Relaxed surfaces of Zn2SiO4 (R-3)

Miller indices refer to the conventional cell with roughly a = 13.9 Å, c = 9.3 Å. A slab's termination, or an adsorbate's site, needn't be the most stable one. Unless it was free, the lattice is the bulk crystal's, which may come from another functional.

A (21-31) slab (72 O, 18 Si and 36 Zn atoms), relaxed in r2SCAN:
126
Lattice="8.6254 0 0 0.688 14.7548 0 0 0 26.0088" pbc="T T F"
O 2.87 7.978 7.198
O 1.477 1.287 7.313
O 8.303 3.26 7.645
O 5.466 8.452 7.573
O 8.83 12.558 7.575
Zn 1.234 14.173 7.608
Zn 3.27 1.57 7.738
O 4.654 2.779 7.767
Zn 2.788 6.304 7.751
Zn 7.102 9.184 7.952
O 8.598 8.112 8.095
O 2.908 13.114 8.102
Si 4.013 8.56 8.196
Zn 2.217 11.318 8.274
Si 0.42 2.044 8.361
Zn 7.456 4.653 8.438
O 3.027 4.709 8.535
O 3.651 10.101 8.641
O 8.16 0.729 8.749
O 6.834 10.965 8.686
Si 4.465 3.928 8.856
O 5.676 5.049 8.912
Si 8.164 11.902 8.905
O 3.429 0.376 9.279
O 8.775 5.794 9.348
O 0.757 10.921 9.423
Si 8.593 7.432 9.538
Si 3.468 13.668 9.535
O 3.975 7.534 9.551
O 1.154 2.638 9.744
Zn 5.12 10.907 9.662
Zn 1.556 4.523 9.878
O 7.793 13.001 10.053
Zn 5.586 6.613 10.162
O 4.623 12.713 10.176
O 7.143 7.735 10.279
O 4.33 3.315 10.368
Zn 9.017 14.454 10.373
O 1.095 8.034 10.559
O 2.196 13.667 10.576
Zn 3.984 1.457 10.771
Zn 1.148 9.925 11.017
Zn 2.785 7.271 11.096
Zn 6.196 13.382 11.096
O 2.355 5.392 11.412
O 5.157 9.935 11.385
O 5.502 0.527 11.526
Zn 0.988 2.134 11.674
Zn 6.833 9.001 11.721
O 8.081 0.984 11.791
O 2.686 10.723 11.918
O 2.619 1.205 12.117
Zn 4.95 4.045 12.063
O 5.567 5.905 12.06
O 8.195 10.333 12.093
Zn 2.303 12.598 12.215
Si 6.623 1.193 12.492
Si 3.948 9.846 12.484
O 3.441 8.3 12.615
O 6.341 2.792 12.712
O 6.556 12.38 12.717
O 0.809 3.733 12.821
Si 2.087 4.761 12.903
Si 7.914 11.571 13.106
O 9.193 12.599 13.188
O 3.445 3.952 13.292
O 3.66 13.54 13.297
O 6.561 8.031 13.393
Si 2.691 0.384 13.517
Si 6.053 6.485 13.525
Zn 7.699 3.733 13.794
O 6.694 0.372 13.892
O 1.806 5.999 13.916
O 4.434 10.427 13.949
Zn 5.052 12.287 13.946
O 7.315 5.609 14.091
O 1.232 0.593 14.218
Zn 3.168 7.33 14.288
Zn 9.013 14.198 14.335
O 3.812 1.05 14.483
O 4.844 6.396 14.624
O 7.647 10.94 14.597
Zn 3.805 2.949 14.913
Zn 7.216 9.06 14.913
Zn 8.853 6.407 14.992
Zn 5.329 0.12 15.238
O 7.806 2.665 15.433
O 8.907 8.297 15.45
Zn 0.985 1.877 15.636
O 5.671 13.017 15.641
O 2.858 8.596 15.73
O 5.379 3.618 15.833
Zn 4.416 9.719 15.847
O 2.209 3.331 15.955
Zn 8.445 11.809 16.13
Zn 4.881 5.425 16.347
O 8.847 13.694 16.265
Si 6.533 2.663 16.473
O 6.026 8.798 16.457
Si 1.408 8.9 16.471
O 0.619 5.411 16.586
O 5.885 1.201 16.73
O 1.226 10.537 16.661
Si 1.837 4.429 17.104
O 4.326 11.282 17.097
Si 5.536 12.404 17.153
O 1.153 0.848 17.26
O 3.168 5.367 17.323
O 6.35 6.231 17.368
O 6.974 11.623 17.474
Zn 2.546 11.678 17.57
Si 0.956 14.288 17.648
Zn 7.784 5.013 17.735
Si 5.988 7.772 17.812
O 7.093 3.218 17.907
O 1.404 8.219 17.913
Zn 2.899 7.148 18.057
O 5.348 13.552 18.242
Zn 6.043 0.006 18.271
Zn 7.213 10.027 18.258
Zn 0.143 2.159 18.401
O 1.172 3.773 18.434
O 4.535 7.88 18.436
O 1.698 13.071 18.364
O 7.837 0.29 18.696
O 7.132 8.353 18.811

A (21-31) slab (72 O, 18 Si and 36 Zn atoms), relaxed in r2SCAN:
126
Lattice="8.6254 0 0 0.688 14.7548 0 0 0 26.619" pbc="T T F"
O 1.881 1.716 7.485
O 8.394 12.539 7.721
O 2.687 7.812 7.79
O 8.449 3.247 7.934
O 5.42 8.117 7.884
Zn 1.201 13.74 7.865
Zn 3.606 1.534 8.021
O 5.024 2.723 8.201
Zn 6.852 9.195 8.244
Zn 2.151 6.107 8.283
O 2.94 13.185 8.276
O 8.611 8.463 8.359
Si 0.704 2.042 8.525
Zn 1.673 9.585 8.481
Si 4.026 8.259 8.64
O 8.532 0.629 8.792
Zn 7.661 4.595 8.794
O 3.265 4.693 8.791
O 3.589 9.802 9
O 6.714 10.883 9.099
Si 8.06 11.855 9.126
Si 4.674 3.913 9.179
O 0.408 6.013 9.266
O 5.925 4.958 9.402
O 0.74 10.919 9.54
O 3.531 0.353 9.573
Si 8.671 7.56 9.724
Si 3.456 13.665 9.708
Zn 4.881 10.884 9.932
O 4.059 7.341 10.02
O 1.214 2.564 10.073
O 7.83 12.957 10.327
Zn 2.205 4.128 10.359
O 4.586 12.695 10.425
O 7.253 7.696 10.524
Zn 9.043 14.476 10.489
Zn 5.707 6.515 10.569
O 4.251 3.346 10.709
O 1.225 8.192 10.663
O 2.216 13.718 10.806
Zn 3.934 1.411 11.093
Zn 1.155 10.12 11.247
Zn 6.19 13.351 11.29
Zn 2.756 7.259 11.472
O 5.113 9.856 11.661
O 5.466 0.485 11.819
O 2.274 5.392 11.778
O 8.049 0.926 11.989
Zn 0.916 2.115 11.999
Zn 6.828 9.018 11.96
O 2.7 10.784 12.177
O 8.204 10.339 12.342
Zn 4.964 3.981 12.446
O 5.589 5.85 12.423
Zn 2.332 12.695 12.429
O 2.587 1.256 12.466
Si 6.621 1.133 12.75
Si 3.91 9.854 12.764
O 6.366 2.737 12.999
O 3.339 8.336 12.986
O 6.559 12.371 12.969
O 0.79 3.7 13.198
Si 2.059 4.731 13.279
Si 7.942 11.6 13.34
O 9.212 12.631 13.421
O 6.663 7.996 13.633
O 3.635 13.595 13.62
O 3.443 3.96 13.65
Si 2.693 0.444 13.869
Si 6.092 6.478 13.855
O 6.727 0.321 14.153
Zn 7.669 3.637 14.19
O 4.412 10.481 14.196
Zn 5.038 12.35 14.173
O 1.798 5.992 14.277
O 7.302 5.547 14.442
O 1.264 0.651 14.63
Zn 9.086 14.217 14.62
Zn 3.174 7.314 14.659
O 3.847 1.092 14.8
O 7.728 10.939 14.841
O 4.888 6.476 14.958
Zn 7.245 9.072 15.147
Zn 3.812 2.98 15.329
Zn 8.847 6.211 15.372
Zn 5.38 0.166 15.526
O 7.785 2.614 15.813
O 5.75 12.986 15.91
O 8.776 8.139 15.956
Zn 4.295 9.817 16.05
Zn 0.958 1.856 16.13
O 2.748 8.636 16.095
O 5.416 3.637 16.194
O 2.171 3.374 16.292
Zn 7.797 12.203 16.26
O 8.787 13.768 16.546
O 5.942 8.991 16.599
Zn 5.121 5.447 16.687
Si 6.546 2.666 16.911
Si 1.33 8.771 16.895
O 5.783 1.224 17.046
O 0.636 5.413 17.079
O 4.076 11.373 17.217
O 0.968 10.319 17.353
Si 5.328 12.418 17.44
Si 1.942 4.476 17.493
O 3.287 5.449 17.52
O 6.412 6.53 17.619
O 0.782 0.948 17.827
O 6.737 11.638 17.828
Zn 2.341 11.737 17.825
Si 5.975 8.073 17.979
Zn 8.329 6.746 18.138
Si 0.672 14.289 18.094
O 7.062 3.146 18.343
O 1.39 7.869 18.26
Zn 7.851 10.224 18.336
Zn 3.15 7.136 18.375
O 4.978 13.609 18.418
Zn 5.708 0.043 18.598
O 4.581 8.214 18.735
O 1.552 13.084 18.685
Zn 0.175 2.592 18.754
O 7.314 8.519 18.829
O 1.607 3.793 18.898
O 8.12 14.616 19.134

A (11-20) slab (48 O, 12 Si and 24 Zn atoms), relaxed in r2SCAN:
84
Lattice="8.6254 0 0 3.3338 8.6691 0 0 0 27.9636" pbc="T T F"
O 7.471 0.944 7.042
Zn 0.652 1.143 7.315
O 2.277 1.869 7.272
O 3.205 4.384 7.322
Si 2.618 3.153 8.165
Zn 3.723 5.737 8.418
Si 7.094 1.264 8.585
O 6.776 2.869 8.845
O 9.969 3.667 9.12
Zn 8.153 4.117 9.108
O 5.807 0.419 9.159
O 8.514 0.919 9.314
O 7.869 6.006 9.294
Zn 9.325 7.222 9.338
O 3.671 2.701 9.38
O 5.302 5.514 9.447
O 6.103 8.051 9.465
O 11.129 6.591 9.581
Zn 3.917 0.833 9.777
Zn 5.29 3.594 9.849
Si 6.436 6.573 9.945
Zn 1.676 3.482 11.044
Zn 0.445 0.629 11.081
Si 2.618 6.466 11.215
O 6.635 6.457 11.571
O 9.728 7.002 11.622
O 5.782 3.52 11.725
O 8.409 3.957 11.697
O 2.85 4.924 11.692
O 4.323 0.811 11.767
O 1.889 1.732 11.8
O 3.736 7.468 11.804
O 7.457 1.441 11.975
Zn 6.045 0.168 12.316
Si 7.21 3.002 12.321
Zn 8.304 5.838 12.328
Si 3.124 1.262 12.767
Zn 4.299 4.123 12.81
Zn 5.32 7.053 12.875
O 2.626 0.021 13.696
O 3.584 2.533 13.705
O 7.13 3.137 13.951
O 4.829 5.532 14.013
O 8.376 6.136 14.259
O 9.333 8.648 14.267
Zn 6.64 1.616 15.089
Zn 7.66 4.546 15.154
Si 8.835 7.407 15.196
Zn 3.655 2.831 15.636
Si 4.749 5.667 15.643
Zn 5.914 8.501 15.647
O 4.502 7.228 15.988
O 8.223 1.201 16.16
O 6.177 5.149 16.238
O 10.07 6.937 16.163
O 7.637 7.858 16.197
O 2.231 1.667 16.341
O 9.11 3.745 16.271
O 3.55 4.712 16.266
O 5.324 2.212 16.392
Si 9.341 2.203 16.748
Zn 10.284 5.187 16.92
Zn 11.515 8.04 16.882
Si 5.523 2.096 18.019
Zn 6.67 5.075 18.115
Zn 8.043 7.836 18.186
O 0.83 2.078 18.383
O 5.856 0.618 18.499
O 6.657 3.155 18.517
Zn 2.635 1.447 18.626
O 8.288 5.968 18.584
O 3.445 7.75 18.649
O 4.09 2.663 18.669
O 1.991 5.002 18.844
O 6.153 8.25 18.805
Zn 3.806 4.552 18.855
O 5.183 5.8 19.119
Si 4.865 7.405 19.379
Zn 8.236 2.932 19.546
Si 9.342 5.516 19.799
O 8.754 4.285 20.641
Zn 11.307 7.526 20.649
O 9.682 6.8 20.691
O 4.489 7.726 20.922

A (3-1-21) slab (72 O, 18 Si and 36 Zn atoms), relaxed in r2SCAN:
126
Lattice="8.6254 0 0 -0.688 14.7548 0 0 0 26.0882" pbc="T T F"
O 2.831 0.26 7.116
O 8.065 4.169 7.055
O 5.466 9.028 7.207
Zn 2.036 1.873 7.37
O 2.75 9.582 7.446
Zn 7.713 5.853 7.607
Zn 4.875 2.673 8.05
O 3.16 3.311 7.999
Zn 1.796 8.101 7.984
O 6.618 2.197 8.093
Si 4.124 9.015 8.081
O 0.15 7.379 8.199
Zn 6.537 10.15 8.189
Si 7.929 3.183 8.317
O 0.519 2.117 8.417
O 3.397 12.96 8.381
O 6.902 11.9 8.47
Si 2.678 14.354 8.484
O 3.625 7.503 8.565
Zn 6.321 0.396 8.887
O 6.565 6.662 8.916
O 4.503 0.77 9.058
O 7.12 14.299 9.437
Si 7.763 7.611 9.509
O 4.479 9.873 9.491
Si 3.103 3.911 9.574
Zn 4.748 6.398 9.583
O 7.777 4.017 9.722
O 4.688 4.393 9.703
O 2.092 5.103 9.683
O 7.43 9.167 9.723
Zn 3.802 11.678 9.676
O 1.544 14.374 9.692
Zn 0.682 0.723 9.793
Si 6.831 12.721 9.822
O 5.354 12.67 10.535
O 2.906 2.679 10.649
Zn 0.512 5.159 10.697
O -0.196 6.951 10.834
Zn 6.204 3.92 10.865
O 7.985 12.271 10.9
Zn 4.279 1.339 10.987
Zn 1.201 12.977 11.025
O 2.418 11.481 11.178
O 5.181 7.219 11.338
Zn 4.768 9.146 11.262
Zn 7.726 10.371 11.256
O 0.115 1.57 11.412
O 6.11 2.008 11.395
Zn 1.595 2.57 12.148
O 0.657 9.623 12.11
O 3.366 14.687 12.24
Si 7.365 1.376 12.265
O 6.091 10.135 12.296
Zn 4.867 13.418 12.253
O 1.019 4.373 12.443
Si 2.066 10.42 12.378
O 6.176 5.005 12.481
O 3.235 9.293 12.479
Zn 0.12 7.82 12.597
O 6.415 14.578 12.633
Si 5.759 6.586 12.712
O 0.936 13.933 12.732
Si 2.867 0.003 13.376
O 7.001 7.411 13.356
O 1.523 6.765 13.455
Zn 7.817 13.523 13.491
O 2.45 1.584 13.608
O 7.606 2.216 13.645
O 4.703 12.051 13.609
Si 5.871 10.924 13.71
Si 1.261 5.213 13.823
O 4.572 6.657 13.848
Zn 3.07 7.926 13.836
O 1.846 11.208 13.792
Zn 7.03 4.019 13.94
O 7.281 11.721 13.978
O 2.516 4.581 14.693
O -0.115 5.019 14.676
Zn 0.212 10.973 14.832
Zn 3.169 12.198 14.826
O 2.756 14.125 14.75
O 5.52 9.862 14.91
Zn 4.346 5.25 15.101
Zn 6.736 8.367 15.063
Zn 2.421 2.669 15.223
O -0.047 9.073 15.188
O -0.492 14.392 15.254
Zn 8.114 1.43 15.391
O 5.719 3.91 15.439
O 2.584 8.674 15.553
Zn 7.944 5.866 16.295
Si 1.107 8.623 16.266
O 6.534 1.486 16.405
O 3.937 2.196 16.385
O 0.848 2.572 16.366
O 6.394 6.969 16.396
Zn 4.135 9.666 16.412
O 0.508 12.177 16.365
Zn 3.877 0.191 16.505
Si 5.523 2.678 16.514
O 3.458 11.47 16.597
Si 0.174 13.733 16.579
O 0.817 7.045 16.651
O 4.122 5.819 17.03
Zn 2.304 6.193 17.201
O 1.372 14.681 17.172
O 4.313 13.841 17.523
Si 5.259 6.99 17.604
O 1.036 9.444 17.618
O 8.106 4.472 17.671
O 4.54 8.384 17.707
Si 0.697 3.406 17.771
Zn 1.4 11.194 17.9
O 7.788 13.965 17.889
Zn 3.75 3.916 18.039
O 2.007 4.392 17.995
Si 3.813 12.329 18.007
O 5.465 3.278 18.089
Zn 6.141 13.243 18.105
Zn 0.912 0.736 18.481
O 5.187 11.762 18.642
Zn 6.59 4.716 18.718
O 2.472 12.316 18.882
O 0.56 2.42 19.034
O 5.794 6.329 18.972

A (01-12) slab (72 O, 18 Si and 36 Zn atoms), relaxed in r2SCAN:
126
Lattice="8.6254 0 0 0 13.9441 0 0 0 26.9325" pbc="T T F"
O 7.676 7.999 7.126
O 1.561 9.043 7.27
Zn 3.358 9.242 7.556
Zn 6.564 9.438 7.625
O 3.266 11.236 7.583
O 5.974 11.265 7.714
O 2.963 2.068 7.759
O 5.442 4.846 8.1
Si 0.282 8.345 8.075
O 4.977 13.508 8.053
Zn 1.381 10.863 8.216
Si 4.554 11.941 8.295
Zn 6.834 12.977 8.28
O 4.898 8.681 8.381
Zn 4.622 1.452 8.515
O 6.3 2.372 8.793
O 8.002 4.17 8.765
O 2.309 4.454 8.937
Zn 3.897 5.411 8.864
O 8.381 9.742 8.851
Zn 8.124 1.972 9.049
O 8.328 13.828 8.953
Si 2.527 2.811 9.102
Si 6.418 4.029 9.053
O 0.794 7.293 9.221
Zn 0.656 5.311 9.503
O 1.177 2.216 9.824
O 1.379 11.91 9.781
O 4.458 11.737 9.914
Si 4.535 8.429 9.975
O 3.76 2.489 10.127
O 4.24 6.853 10.152
O 3.09 9.198 10.249
Si 0.127 12.861 10.234
O 7.413 11.925 10.451
Zn 7.458 9.978 10.558
O 6.18 4.464 10.656
Zn 2.849 11.086 10.788
Zn 1.505 8.112 10.882
O 5.792 8.95 10.887
Zn 5.64 12.555 11.235
O 5.992 0.423 11.325
O 0.665 5.062 11.5
O 0.613 13.658 11.54
Zn 4.919 5.651 11.556
Zn 0.978 1.66 11.658
O 0.233 9.373 11.802
Zn 3.9 2.776 11.977
Zn 7.593 4.174 11.977
O 3.308 4.69 12.026
O 7.803 2.236 12.051
O 2.171 7.062 12.349
Si 6.547 1.297 12.536
Si 1.928 5.431 12.462
O 2.806 11.604 12.625
O 2.395 1.885 12.909
Zn 5.75 8.518 12.851
O 5.424 11.724 13.013
O 5.392 2.311 13.104
O 5.61 6.599 13.1
Zn 1.289 12.749 13.114
O 4.145 9.466 13.444
Si 8.62 9.828 13.359
O 8.503 11.45 13.488
Si 4.027 11.088 13.573
O 7.037 0.373 13.832
O 7.255 4.661 13.829
Zn 2.733 8.167 13.819
O 7.223 9.193 13.92
O 1.627 5.087 14.023
Zn 6.897 12.399 14.081
O 1.216 9.312 14.308
Si 6.1 5.675 14.396
Si 2.093 1.542 14.471
O 1.851 13.854 14.584
O 0.714 2.282 14.906
O 4.844 4.736 14.882
Zn 5.054 2.799 14.956
Zn 0.122 4.196 14.956
O 3.788 11.544 15.131
Zn 3.044 5.312 15.275
Zn 7.728 1.321 15.377
O 3.356 1.91 15.432
O 3.409 7.259 15.392
O 6.655 6.549 15.608
Zn 7.008 8.361 15.697
O 6.856 11.967 16.045
Zn 1.173 9.83 16.144
Zn 2.517 12.804 16.05
O 6.467 2.508 16.277
Zn 5.19 10.938 16.374
O 5.234 8.991 16.481
Si 3.895 8.055 16.698
O 0.932 11.719 16.684
O 8.407 0.119 16.78
O 0.262 4.483 16.806
O 8.189 9.179 17.019
Si 8.112 12.487 16.957
O 2.845 4.756 17.108
O 2.643 9.006 17.152
Zn 3.365 1.661 17.429
O 3.227 13.623 17.711
Si 1.495 4.161 17.831
Si 6.229 2.943 17.88
Zn 4.523 5 17.883
O 1.713 2.518 17.996
O 4.319 7.088 17.979
Zn 0.125 1.561 18.069
O 6.347 4.6 18.139
O 4.266 11.174 18.081
O 4.645 2.802 18.168
Zn 8.026 5.52 18.417
Si 8.093 8.975 18.638
O 7.749 12.235 18.551
Zn 5.814 7.939 18.652
Zn 2.641 10.053 18.716
O 7.206 2.126 18.832
O 7.67 7.408 18.88
Si 3.74 12.571 18.858
O 1.059 4.904 19.174
O 6.673 9.651 19.219
O 0.755 9.68 19.349
Zn 6.083 11.478 19.308
Zn 0.664 11.675 19.376
O 2.461 11.874 19.662
O 4.972 12.917 19.807
